Relaxed crystal structures

CsCo2Se2 (I4/mmm), relaxed in r2SCAN+rVV10:
{"group": "I4/mmm", "cell": {"a": 3.852, "c": 15.321}, "sites": [["Cs", "2a", 0, 0, 0], ["Co", "4d", 0, 0.5, 0.25], ["Se", "4e", 0, 0, 0.3487]]}

LiCoSe (P4/nmm), relaxed in r2SCAN+rVV10:
{"group": "P4/nmm", "origin": 2, "cell": {"a": 3.781, "c": 6.211}, "sites": [["Co", "2a", 0.75, 0.25, 0], ["Se", "2c", 0.25, 0.25, 0.249], ["Li", "2c", 0.25, 0.25, 0.6683]]}

Co9Se8 (Fm-3m), relaxed in r2SCAN+rVV10:
{"group": "Fm-3m", "cell": {"a": 10.322}, "sites": [["Co", "4b", 0.5, 0.5, 0.5], ["Co", "32f", 0.1222, 0.1222, 0.1222], ["Se", "8c", 0.25, 0.25, 0.25], ["Se", "24e", 0.2653, 0, 0]]}

KCo2Se2 (Pnma), relaxed in r2SCAN+rVV10:
{"group": "Pnma", "cell": {"a": 9.61, "b": 3.93, "c": 10.722}, "sites": [["K", "4c", 0.2494, 0.25, 0.3122], ["Co", "4c", 0.0423, 0.25, 0.605], ["Co", "4c", 0.0732, 0.25, 0.0364], ["Se", "4c", 0.4773, 0.25, 0.6708], ["Se", "4c", 0.337, 0.25, 0.0334]]}

LiCoSe2 (I-42d), relaxed in r2SCAN+rVV10:
{"group": "I-42d", "cell": {"a": 5.774, "c": 10.368}, "sites": [["Li", "4a", 0, 0, 0], ["Co", "4b", 0, 0, 0.5], ["Se", "8d", 0.2844, 0.25, 0.125]]}

CoMnSe2 (P-3m1), relaxed in r2SCAN+rVV10:
{"group": "P-3m1", "cell": {"a": 3.746, "c": 5.964}, "sites": [["Co", "1a", 0, 0, 0], ["Mn", "1b", 0, 0, 0.5], ["Se", "2d", "1/3", "2/3", 0.2376]]}

Co2Mn2TeSe3 (P-3m1), relaxed in r2SCAN+rVV10:
{"group": "P-3m1", "cell": {"a": 7.767, "c": 5.628}, "sites": [["Co", "1a", 0, 0, 0], ["Co", "3e", 0.5, 0, 0], ["Mn", "1b", 0, 0, 0.5], ["Mn", "3f", 0.5, 0, 0.5], ["Te", "2d", "1/3", "2/3", 0.2129], ["Se", "6i", 0.8345, 0.1655, 0.2371]]}

Co3VSe4 (R3m), relaxed in r2SCAN+rVV10:
{"group": "R3m", "cell": {"a": 7.86, "c": 9.077}, "sites": [["Co", "9b", 0.1632, 0.8368, 0], ["V", "3a", 0, 0, 0.1861], ["Se", "3a", 0, 0, 0.9199], ["Se", "9b", 0.1672, 0.8328, 0.2618]]}

Co3TiSe4 (P-4), relaxed in r2SCAN+rVV10:
{"group": "P-4", "cell": {"a": 5.533, "c": 5.501}, "sites": [["Co", "1a", 0, 0, 0], ["Co", "2g", 0, 0.5, 0.463], ["Ti", "1b", 0, 0, 0.5], ["Se", "4h", 0.2434, 0.2679, 0.7546]]}

Co4Se3S5 (R3), relaxed in r2SCAN+rVV10:
{"group": "R3", "cell": {"a": 7.988, "c": 9.748}, "sites": [["Co", "3a", 0, 0, 0.994], ["Co", "9b", 0.1765, 0.8418, 0.3381], ["S", "3a", 0, 0, 0.3962], ["S", "3a", 0, 0, 0.6132], ["S", "9b", 0.9081, 0.3197, 0.2072], ["Se", "9b", 0.7553, 0.0104, 0.1299]]}
